Relaxed structures from a DFT study of these cases:
- a 2-atom Au cluster on bare WC(0001), ending in W
- a single Au adatom on bare WC(0001), ending in W
- a 3-atom Au cluster on bare WC(0001), ending in W
- a 4-atom Au cluster on bare WC(0001), ending in W
- a 5-atom Au cluster on bare WC(0001), ending in W
- a 6-atom Au cluster on bare WC(0001), ending in W

They can include metastable forms and reference structures, such as a clean host or a free molecule. Learned potentials proposed many of the starting structures, and made any amorphous part.

A slab (Au6C36W48), relaxed in RPBE with the first 36 atoms held:
90
Lattice="10.0706 0 0 -5.0353 8.7213 0 0 0 27" pbc="T T F"
W 0 0 2
W 5.035 0 2
W 2.518 1.454 2
W 7.553 1.454 2
W 0 2.907 2
W 5.035 2.907 2
W -2.518 4.361 2
W 2.518 4.361 2
W 0 5.814 2
W 5.035 5.814 2
W -2.518 7.268 2
W 2.518 7.268 2
C 1.678 0 3.416
C 6.714 0 3.416
C -0.839 1.454 3.416
C 4.196 1.454 3.416
C 1.678 2.907 3.416
C 6.714 2.907 3.416
C -0.839 4.361 3.416
C 4.196 4.361 3.416
C -3.357 5.814 3.416
C 1.678 5.814 3.416
C -0.839 7.268 3.416
C 4.196 7.268 3.416
W 0 0 4.833
W 5.035 0 4.833
W 2.518 1.454 4.833
W 7.553 1.454 4.833
W 0 2.907 4.833
W 5.035 2.907 4.833
W -2.518 4.361 4.833
W 2.518 4.361 4.833
W 0 5.814 4.833
W 5.035 5.814 4.833
W -2.518 7.268 4.833
W 2.518 7.268 4.833
C 6.714 0 6.268
C -0.835 1.457 6.275
C 4.195 1.453 6.268
C 1.675 2.907 6.277
C 6.716 2.911 6.268
C -0.836 4.36 6.281
C 4.193 4.362 6.27
C -3.356 5.812 6.275
C 1.674 5.815 6.276
C -0.838 7.263 6.276
C 4.196 7.269 6.271
C -3.356 8.72 6.271
W 0.002 0.001 7.7
W 5.036 0 7.695
W 2.516 1.455 7.702
W 7.554 1.454 7.692
W 0.001 2.908 7.72
W 5.035 2.908 7.69
W -2.515 4.361 7.709
W 2.514 4.361 7.706
W -0.001 5.813 7.721
W 5.035 5.815 7.699
W -2.517 7.265 7.704
W 2.516 7.268 7.699
C 1.678 0 9.145
C 6.714 0.002 9.133
C 4.198 1.456 9.135
C 6.712 2.907 9.134
C 4.195 4.357 9.134
C 4.195 7.273 9.143
C -0.836 1.451 9.161
C 1.682 2.903 9.181
C -0.835 4.359 9.194
C 1.675 5.82 9.17
C 6.707 5.81 9.172
C -0.839 7.269 9.165
W 5.052 0.041 10.514
W 2.552 1.43 10.53
W 7.515 1.436 10.499
W 5.045 2.902 10.498
W 7.521 4.32 10.546
W 2.581 4.369 10.525
W 5 5.811 10.526
W -2.534 7.317 10.525
W 2.541 7.293 10.53
W 5.033 8.692 10.527
W -0.025 2.88 10.599
W -0.001 5.841 10.6
Au 1.693 2.886 12.747
Au 6.69 5.827 12.712
Au 9.18 1.465 12.763
Au 1.72 5.855 12.768
Au -0.801 7.291 12.786
Au -0.837 4.362 12.938

A slab (Au6C36W48), relaxed in PBEsol with the first 36 atoms held:
90
Lattice="10.0706 0 0 -5.0353 8.7213 0 0 0 27" pbc="T T F"
W 0 0 2
W 5.035 0 2
W 2.518 1.454 2
W 7.553 1.454 2
W 0 2.907 2
W 5.035 2.907 2
W -2.518 4.361 2
W 2.518 4.361 2
W 0 5.814 2
W 5.035 5.814 2
W -2.518 7.268 2
W 2.518 7.268 2
C 1.678 0 3.416
C 6.714 0 3.416
C -0.839 1.454 3.416
C 4.196 1.454 3.416
C 1.678 2.907 3.416
C 6.714 2.907 3.416
C -0.839 4.361 3.416
C 4.196 4.361 3.416
C -3.357 5.814 3.416
C 1.678 5.814 3.416
C -0.839 7.268 3.416
C 4.196 7.268 3.416
W 0 0 4.833
W 5.035 0 4.833
W 2.518 1.454 4.833
W 7.553 1.454 4.833
W 0 2.907 4.833
W 5.035 2.907 4.833
W -2.518 4.361 4.833
W 2.518 4.361 4.833
W 0 5.814 4.833
W 5.035 5.814 4.833
W -2.518 7.268 4.833
W 2.518 7.268 4.833
C 1.679 0 6.247
C -0.836 1.456 6.25
C 4.194 1.453 6.244
C 6.716 2.91 6.243
C 4.194 4.363 6.245
C 4.196 7.268 6.247
C 1.678 8.72 6.244
C 1.676 2.908 6.252
C -0.837 4.36 6.254
C -3.356 5.813 6.251
C 1.675 5.815 6.251
C -0.838 7.264 6.251
W 7.553 1.451 7.648
W 5.036 2.907 7.647
W 0 0.001 7.658
W 5.035 0.001 7.653
W 2.517 1.456 7.66
W 0 2.906 7.672
W -2.517 4.36 7.662
W 2.518 4.361 7.661
W -0.001 5.814 7.673
W 5.037 5.815 7.657
W -2.518 7.268 7.661
W 2.517 7.268 7.658
C 1.674 0.008 9.079
C 9.229 1.445 9.094
C 4.199 1.457 9.074
C 1.686 2.906 9.114
C 6.711 2.901 9.064
C -0.84 4.36 9.111
C 4.203 4.357 9.067
C 1.681 5.819 9.101
C 6.709 5.812 9.11
C -0.841 7.276 9.098
C 4.196 7.272 9.082
C 1.677 8.719 9.071
W 5.053 0.046 10.438
W 7.508 1.431 10.419
W 5.048 2.902 10.415
W 2.599 4.372 10.44
W 5 5.809 10.447
W -2.536 7.335 10.438
W 5.031 8.687 10.449
W 2.554 1.432 10.452
W -0.033 2.889 10.486
W 7.518 4.305 10.454
W -0.002 5.833 10.487
W 2.543 7.292 10.452
Au -3.313 5.824 12.531
Au -0.852 1.513 12.581
Au 1.637 2.927 12.566
Au 1.659 5.819 12.591
Au -0.795 7.224 12.603
Au -0.828 4.369 12.741

A slab (Au6C36W48), relaxed in RPBE with the first 36 atoms held:
90
Lattice="10.0706 0 0 -5.0353 8.7213 0 0 0 27" pbc="T T F"
W 0 0 2
W 5.035 0 2
W 2.518 1.454 2
W 7.553 1.454 2
W 0 2.907 2
W 5.035 2.907 2
W -2.518 4.361 2
W 2.518 4.361 2
W 0 5.814 2
W 5.035 5.814 2
W -2.518 7.268 2
W 2.518 7.268 2
C 1.678 0 3.416
C 6.714 0 3.416
C -0.839 1.454 3.416
C 4.196 1.454 3.416
C 1.678 2.907 3.416
C 6.714 2.907 3.416
C -0.839 4.361 3.416
C 4.196 4.361 3.416
C -3.357 5.814 3.416
C 1.678 5.814 3.416
C -0.839 7.268 3.416
C 4.196 7.268 3.416
W 0 0 4.833
W 5.035 0 4.833
W 2.518 1.454 4.833
W 7.553 1.454 4.833
W 0 2.907 4.833
W 5.035 2.907 4.833
W -2.518 4.361 4.833
W 2.518 4.361 4.833
W 0 5.814 4.833
W 5.035 5.814 4.833
W -2.518 7.268 4.833
W 2.518 7.268 4.833
C 6.714 0 6.271
C -0.836 1.449 6.275
C 4.193 1.452 6.269
C 1.679 2.904 6.269
C 6.715 2.909 6.269
C -0.84 4.361 6.271
C 4.198 4.364 6.268
C -3.355 5.816 6.279
C 1.679 5.816 6.269
C -0.845 7.268 6.275
C 4.197 7.27 6.279
C -3.358 8.719 6.282
W 5.033 0.001 7.697
W 2.516 1.451 7.707
W 7.554 1.453 7.697
W 0.002 2.906 7.697
W 5.035 2.908 7.689
W -2.517 4.362 7.704
W 2.518 4.361 7.689
W -0.001 5.814 7.697
W 5.036 5.816 7.709
W -2.519 7.268 7.723
W 2.518 7.269 7.704
W -5.035 8.72 7.723
C 6.71 0.003 9.143
C 4.197 1.455 9.14
C 1.679 2.909 9.14
C 6.712 2.907 9.139
C -0.835 4.359 9.143
C 4.195 4.359 9.134
C 1.679 5.812 9.139
C -0.84 1.456 9.162
C 6.715 5.806 9.184
C -0.837 7.268 9.162
C 4.188 7.266 9.184
C -3.36 8.717 9.207
W 5.07 0.025 10.516
W 2.55 1.51 10.545
W 7.512 1.471 10.516
W 0.004 2.95 10.516
W 5.03 2.897 10.495
W 7.562 4.323 10.545
W 2.511 4.351 10.495
W 0.036 5.788 10.516
W 5.002 5.757 10.537
W 2.48 7.256 10.545
W 10.036 0.037 10.588
W -2.468 7.256 10.587
Au 1.737 0.1 12.784
Au -0.857 1.505 12.758
Au 6.716 5.707 12.763
Au 4.101 7.216 12.764
Au -0.785 7.278 12.758
Au -4.173 7.308 14.911

A slab (Au6C36W48), relaxed in PBEsol with the first 36 atoms held:
90
Lattice="10.0706 0 0 -5.0353 8.7213 0 0 0 27" pbc="T T F"
W 0 0 2
W 5.035 0 2
W 2.518 1.454 2
W 7.553 1.454 2
W 0 2.907 2
W 5.035 2.907 2
W -2.518 4.361 2
W 2.518 4.361 2
W 0 5.814 2
W 5.035 5.814 2
W -2.518 7.268 2
W 2.518 7.268 2
C 1.678 0 3.416
C 6.714 0 3.416
C -0.839 1.454 3.416
C 4.196 1.454 3.416
C 1.678 2.907 3.416
C 6.714 2.907 3.416
C -0.839 4.361 3.416
C 4.196 4.361 3.416
C -3.357 5.814 3.416
C 1.678 5.814 3.416
C -0.839 7.268 3.416
C 4.196 7.268 3.416
W 0 0 4.833
W 5.035 0 4.833
W 2.518 1.454 4.833
W 7.553 1.454 4.833
W 0 2.907 4.833
W 5.035 2.907 4.833
W -2.518 4.361 4.833
W 2.518 4.361 4.833
W 0 5.814 4.833
W 5.035 5.814 4.833
W -2.518 7.268 4.833
W 2.518 7.268 4.833
C 6.715 0 6.247
C 4.194 1.452 6.245
C 1.678 2.905 6.245
C 6.715 2.908 6.246
C -0.84 4.362 6.247
C 4.198 4.363 6.243
C 1.679 5.816 6.246
C -0.837 1.45 6.251
C -3.356 5.815 6.253
C -0.843 7.268 6.251
C 4.196 7.27 6.253
C -3.358 8.719 6.256
W 5.036 2.907 7.646
W 2.517 4.361 7.646
W -0.001 0 7.675
W 5.035 0.001 7.655
W 2.517 1.453 7.661
W 7.553 1.454 7.656
W 0.001 2.907 7.655
W -2.517 4.362 7.661
W 0 5.814 7.656
W 5.035 5.814 7.663
W -2.517 7.267 7.675
W 2.518 7.269 7.661
C 1.679 0.002 9.126
C 6.713 0.003 9.081
C -0.843 1.461 9.097
C 4.199 1.454 9.075
C 1.678 2.91 9.075
C 6.71 2.908 9.076
C -0.837 4.362 9.081
C 4.192 4.354 9.067
C 1.68 5.812 9.076
C 6.713 5.803 9.112
C -0.831 7.268 9.097
C 4.187 7.262 9.112
W 5.076 0.029 10.437
W 7.507 1.476 10.438
W 5.028 2.896 10.412
W 0.004 2.957 10.437
W 2.511 4.349 10.412
W 4.997 5.747 10.448
W 0.043 5.786 10.438
W 10.046 0.03 10.477
W 2.554 1.517 10.457
W 7.56 4.323 10.465
W -2.479 7.261 10.477
W 2.481 7.255 10.465
Au 1.73 0.089 12.607
Au -0.819 1.436 12.574
Au 6.717 5.758 12.588
Au 4.145 7.243 12.588
Au -0.864 7.277 12.575
Au -4.164 7.323 14.65
